Relaxed structures from a DFT study of these cases:
- an inhibitor layer of 1-hexyne (bound by BuCCH + H* → C6H11*) on amorphous SiO2 with 4.1 OH per nm²
- a full inhibitor layer of 1-hexyne (bound by BuCCH + H* → C6H11*) on amorphous SiO2 with 4.1 OH per nm²

They can include metastable forms and reference structures, such as a clean host or a free molecule. Learned potentials proposed many of the starting structures, and made any amorphous part.

A slab (H12O60Si29), relaxed in r2SCAN+rVV10 with the first 34 atoms held:
101
Lattice="12.0481 0 0 -0.1842 12.0409 0 0 0 30" pbc="T T F"
H 6.495 8.504 6
H 1.397 2.37 6.221
H 5.891 4.253 6.189
H 11.44 11.547 6.235
O 0.269 11.591 6.618
O 0.771 2.226 6.933
O 8.161 3.645 7.092
H 10.633 4.226 7.212
Si 6.606 3.958 7.436
Si 6.571 8.685 7.449
Si 0.771 0.764 7.654
O 7.192 10.182 7.744
H 2.94 4.14 7.884
Si 9.444 3.98 8.027
O 5.941 2.668 8.148
O 7.549 7.546 8.092
O 5.076 8.57 8.086
O 2.237 0.405 8.21
O 6.488 5.182 8.481
O 9.145 0.083 8.704
O 11.695 0.874 8.784
O 9.067 5.368 8.81
O 3.884 10.753 8.875
O 9.703 2.679 8.951
Si 7.654 6.183 8.968
Si 7.948 10.878 9.001
Si 3.326 0.06 9.346
Si 10.2 1.178 9.301
Si 4.285 9.267 9.312
O 8.806 9.659 9.647
O 2.968 8.441 9.835
O 6.863 11.426 10.101
O 5.329 9.28 10.562
O 2.308 11.819 10.685
Si 3.015 4.294 9.331
O 3.014 5.891 9.457
O 4.472 1.164 9.66
Si 5.367 2.514 9.669
O 4.384 3.746 9.988
O 1.806 3.597 10.16
O 7.32 6.42 10.535
Si 2.853 7.019 10.57
O 6.533 2.623 10.805
O 10.349 1.091 10.902
Si 9.199 9.472 11.214
O 1.409 6.783 11.276
O 10.687 9.992 11.495
O 11.731 3.266 11.56
O 4.136 7.027 11.575
Si 1.299 3.308 11.674
O 9.001 7.959 11.713
Si 7.107 11.489 11.705
O 9.046 3.175 11.785
Si 10.453 2.351 11.924
Si 4.96 8.401 11.91
O 7.96 0.861 12.042
Si 7.608 2.435 12.01
Si 7.654 7.084 11.964
Si 2.016 0.281 12.143
O 8.183 10.362 12.102
O 1.956 1.915 12.22
O 0.34 11.781 12.372
O 6.407 8 12.489
O 1.687 4.571 12.652
Si 1.178 6.122 12.743
O 5.866 11.315 12.726
O 3.963 9.255 12.846
Si 11.43 10.572 12.807
O 7.936 6.049 13.167
O 11.712 6.146 13.345
O 2.771 11.622 13.268
O 10.726 1.81 13.413
O 0.231 9.312 13.359
O 7.119 2.767 13.516
O 1.964 7.171 13.716
O 10.366 11.221 13.867
Si 3.373 10.275 13.957
Si 1.175 8.456 14.367
Si 5.954 11.278 14.379
Si 10.287 0.68 14.482
H 8.024 10.419 14.507
Si 8.233 6.461 14.724
O 9.699 7.186 14.748
O 8.737 0.96 14.819
Si 11.193 6.616 14.832
O 6.217 0.733 14.942
Si 7.366 1.863 14.87
O 2.285 9.498 14.883
O 7.141 10.272 14.866
O 4.579 10.667 14.937
H 7.029 8.339 15.141
O 7.107 7.399 15.364
O 0.153 7.758 15.422
O 8.35 5.107 15.623
O 11.201 0.794 15.812
O 11.112 5.33 15.838
H 9.253 4.942 15.937
H 11.9 4.818 16.03
H 7.524 3.71 16.064
O 7.291 2.767 16.181
H 10.797 1.117 16.617

A slab (C24H52O60Si29), relaxed in r2SCAN+rVV10 with the first 34 atoms held:
165
Lattice="12.0481 0 0 -0.1842 12.0409 0 0 0 30" pbc="T T F"
H 6.495 8.504 6
H 1.397 2.37 6.221
H 5.891 4.253 6.189
H 11.44 11.547 6.236
O 0.269 11.591 6.618
O 0.771 2.226 6.933
O 8.161 3.645 7.092
H 10.633 4.226 7.212
Si 6.606 3.958 7.436
Si 6.571 8.685 7.449
Si 0.771 0.764 7.654
O 7.192 10.182 7.744
H 2.94 4.14 7.884
Si 9.444 3.98 8.027
O 5.941 2.668 8.148
O 7.549 7.546 8.092
O 5.076 8.57 8.086
O 2.237 0.405 8.21
O 6.488 5.182 8.481
O 9.145 0.083 8.704
O 11.695 0.874 8.784
O 9.067 5.368 8.81
O 3.884 10.753 8.875
O 9.703 2.679 8.951
Si 7.654 6.183 8.968
Si 7.948 10.878 9.001
Si 3.326 0.06 9.346
Si 10.2 1.178 9.301
Si 4.285 9.267 9.312
O 8.806 9.659 9.647
O 2.968 8.441 9.835
O 6.863 11.426 10.101
O 5.329 9.28 10.562
O 2.308 11.819 10.685
Si 3.016 4.292 9.328
O 3.016 5.887 9.461
O 4.47 1.162 9.658
Si 5.362 2.511 9.66
O 4.382 3.742 9.992
O 1.802 3.58 10.137
O 7.306 6.456 10.517
Si 2.857 7.02 10.57
O 6.547 2.609 10.767
O 10.349 1.107 10.905
Si 9.178 9.473 11.224
O 1.409 6.79 11.269
O 10.645 10.031 11.529
O 11.733 3.288 11.557
O 4.139 7.028 11.576
Si 1.302 3.311 11.656
O 9.005 7.959 11.74
Si 7.086 11.497 11.708
O 9.036 3.174 11.782
Si 10.454 2.372 11.926
Si 4.979 8.391 11.921
Si 7.598 2.437 11.986
Si 7.664 7.065 11.962
Si 2.001 0.282 12.135
O 7.956 0.861 12.061
O 8.131 10.338 12.111
O 1.951 1.919 12.218
O 0.319 11.803 12.359
O 6.421 7.967 12.516
O 1.731 4.579 12.613
Si 1.195 6.122 12.736
O 5.835 11.342 12.72
Si 11.389 10.627 12.835
O 3.999 9.245 12.876
O 7.966 5.909 13.032
O 2.764 11.608 13.238
O 10.747 1.837 13.414
O 7.011 2.804 13.448
O 11.741 6.097 13.356
O 0.178 9.361 13.399
O 1.946 7.209 13.698
O 10.328 11.293 13.891
Si 3.372 10.281 13.952
H 5.6 4.901 14.063
H 7.783 10.093 14.213
Si 1.14 8.478 14.36
Si 5.937 11.335 14.376
Si 10.233 0.754 14.496
Si 8.495 5.764 14.554
O 9.122 4.274 14.696
O 8.712 1.155 14.84
Si 7.303 1.962 14.823
C 5.197 5.576 14.806
O 9.705 6.832 14.837
O 6.181 0.8 14.926
H 1.313 1.438 14.901
H 1.513 4.003 14.946
H 4.125 5.702 14.857
Si 11.276 6.496 14.881
O 2.273 9.505 14.874
O 7.171 10.424 14.879
O 4.548 10.736 14.944
H 9.764 4.16 15.41
O 0.121 7.762 15.413
O 7.356 6.146 15.632
C 5.983 6.248 15.644
C 1.298 0.684 15.678
O 11.008 0.907 15.913
O 11.467 5.251 15.914
H 2.236 0.25 15.995
O 7.043 2.981 16.04
C 1.586 4.306 15.981
H 3.51 7.571 16.141
H 10.907 9.879 16.249
C 0.162 0.333 16.275
H 2.489 4.061 16.522
H 5.896 8.193 16.451
C 0.599 4.951 16.592
C 5.546 7.189 16.722
C 4.051 7.188 17.012
H 4.625 2.551 17.104
H 3.72 6.153 17.146
H 9.306 2.156 17.206
H 9.681 7.816 17.215
C 10.79 10.372 17.219
H 9.816 10.871 17.196
H 3.444 9.921 17.276
C 7.351 2.967 17.374
C -0.154 11.414 17.411
H 6.103 6.924 17.631
H 0.813 10.926 17.562
C 8.525 2.549 17.844
H 5.97 4.498 17.829
H 2.18 2.206 18.021
C 0.555 5.37 18.019
H 5.022 9.691 18.017
C 4.973 2.617 18.14
H 0.412 6.458 18.062
C 3.955 9.49 18.139
C 6.226 3.497 18.198
C 3.666 7.997 18.249
C 9.652 8.322 18.182
H 8.686 8.828 18.248
H 10.511 4.937 18.322
H 11.758 8.787 18.292
C 10.798 9.317 18.318
H 11.68 11.988 18.323
H 5.232 1.597 18.447
H 2.597 7.853 18.436
H 1.518 5.147 18.485
H 11.582 3.604 18.713
H 3.609 4.172 18.715
C 11.469 4.691 18.791
H 8.708 2.587 18.909
C 2.612 2.279 19.022
C 3.86 3.152 19.033
H 9.685 7.559 18.963
H 3.62 10.02 19.033
H 4.186 7.583 19.121
H 6.564 3.599 19.232
H 10.748 9.812 19.295
H 2.847 1.264 19.353
H 1.841 2.675 19.688
H 4.236 3.244 20.058
C 11.438 5.104 20.256
H 11.363 6.196 20.32
H 9.326 4.741 20.57
H 0.342 4.837 20.729
H 10.357 3.372 20.983
C 10.285 4.462 21.014
H 10.271 4.766 22.062
